Computed properties of Fr2PtH2 (I4/mmm)

The starting structure is a guess, made by putting other elements into another crystal's structure, with its cell estimated from like compounds, by learned potentials and a fit to DFT's volumes.

Structure relaxed by HSE06 in the program VASP. Relaxed separately: r2SCAN (VASP), r2SCAN+SOC (VASP) and OFR2 (VASP).

Computing times, on virtual CPUs of a shared Intel Xeon server
Method | k-points | One run
HSE06 (VASP) | 3×3×3 | 3.9 min on 1 CPU
r2SCAN (VASP) | 6×6×6 | 2.6 min on 1 CPU
OFR2 (VASP) | 6×6×6 | 97 s on 1 CPU
r2SCAN+SOC (VASP) | 6×6×6 | 3.9 min on 4 CPUs
DSH (VASP) | 4×4×4 | 2.9 min on 8 CPUs
HSE06+BSE (VASP) | 7×7×7 | 21 min on 16 CPUs
One run is the wall time to compute the 5-atom cell from scratch, at fixed geometry with those k-points, plus any analysis of its bands, orbitals and charges, which differs between methods. One run of DSH (VASP) leaves out the run for its permittivity. Semilocal runs correct the energies, forces and stresses of HSE06 (VASP) for a coarse k-mesh, and a single run's time leaves them out. The time of a method with +BSE in its name includes its semilocal bands and screening, but not the run whose gap it borrows.

Optical values are for the mean permittivity over polarisations, from direct transitions, broadened by 0.1 eV or more, and lack excitons, local fields and phonons. They have a k-mesh of their own (16×16×16), which can leave them a few per cent off. For HSE06 they come from its own bands, often on a coarser mesh. The onset of absorption is not the band gap. In tests on known crystals, it was typically 23% too low in PBEsol and 8% too low in r2SCAN, but 9% too high with the hybrid HSE06. In tests on transparent crystals, the index at 589 nm was typically 11% too high in PBEsol and 6% too high in r2SCAN, and 3 or 4% off with the hybrid HSE06. In tests on known crystals, the index and extinction at 193 nm were typically 0.1 off, and at times 0.6. A method whose gap is too narrow can find absorption in a crystal that is really transparent at that wavelength. OFR2 is an orbital-free form of r2SCAN, made for metals, which takes the density's Laplacian in place of the kinetic energy density. OFR2 typically makes a semiconductor's gap 1.0 eV too narrow. The HSE06 k-mesh is coarse, which can put its gap about 0.1 eV off.

Tetragonal, I4/mmm (No. 139), with a = 4.546 Å, c = 13.760 Å
H 4e (0, 0, 0.1213)
Pt 2a (0, 0, 0)
Fr 4e (0, 0, 0.3643)

Band gap (eV): HSE06 gives 1.99, r2SCAN gives 1.54, r2SCAN+SOC gives 1.20, OFR2 gives 1.42
Formation energy (eV/atom): HSE06 gives −0.301, r2SCAN gives −0.343, r2SCAN+SOC gives −0.325
Volume per atom (Å³): HSE06 gives 28.44, r2SCAN gives 27.74, r2SCAN+SOC gives 27.59, OFR2 gives 26.22
Onset of strong absorption (10 per μm), in eV: HSE06 gives 2.45, r2SCAN gives 1.89
Reflectance at 589 nm (%): HSE06 gives 20.6, r2SCAN gives 19.2
Refractive index at 589 nm: HSE06 gives 2.63, r2SCAN gives 2.48
Extinction coefficient at 193 nm: HSE06 gives 0.75, r2SCAN gives 0.69
Harmonic-mean electron mass (m_e): r2SCAN gives 0.344, r2SCAN+SOC gives 0.342, OFR2 gives 0.339
Harmonic-mean hole mass (m_e): r2SCAN+SOC gives 2.62

In HSE06 the gap is nearly direct. The hybrid DSH in the program VASP disagrees on the band gap, giving 2.59 eV. The machine-learned potential PET-MAD-S 1.6 has no result, as it relaxes the crystal to another structure. Excitons were added by the Bethe-Salpeter equation (HSE06+BSE, in VASP), on r2SCAN bands moved rigidly to the gap of HSE06. In tests, such excitons' binding energies lay 10 to 90% above those of published calculations. The ions are held still. In a polar crystal their screening weakens the real binding, at times severalfold if it is well under 1 eV. HSE06's gap is often 1 to 3 eV too narrow in a wide-gap crystal, and about 1 eV in a thin film, which puts the excitons too low by as much, and an index up to 15% too high. In HSE06+BSE, the lowest direct exciton's binding energy is 0.37 eV and the lowest bright exciton's energy is 1.67 eV. The binding energy counts from the smallest direct gap, and that exciton is bright.

At 0 K, PBEsol in the program VASP finds almost no stiffness against one strain.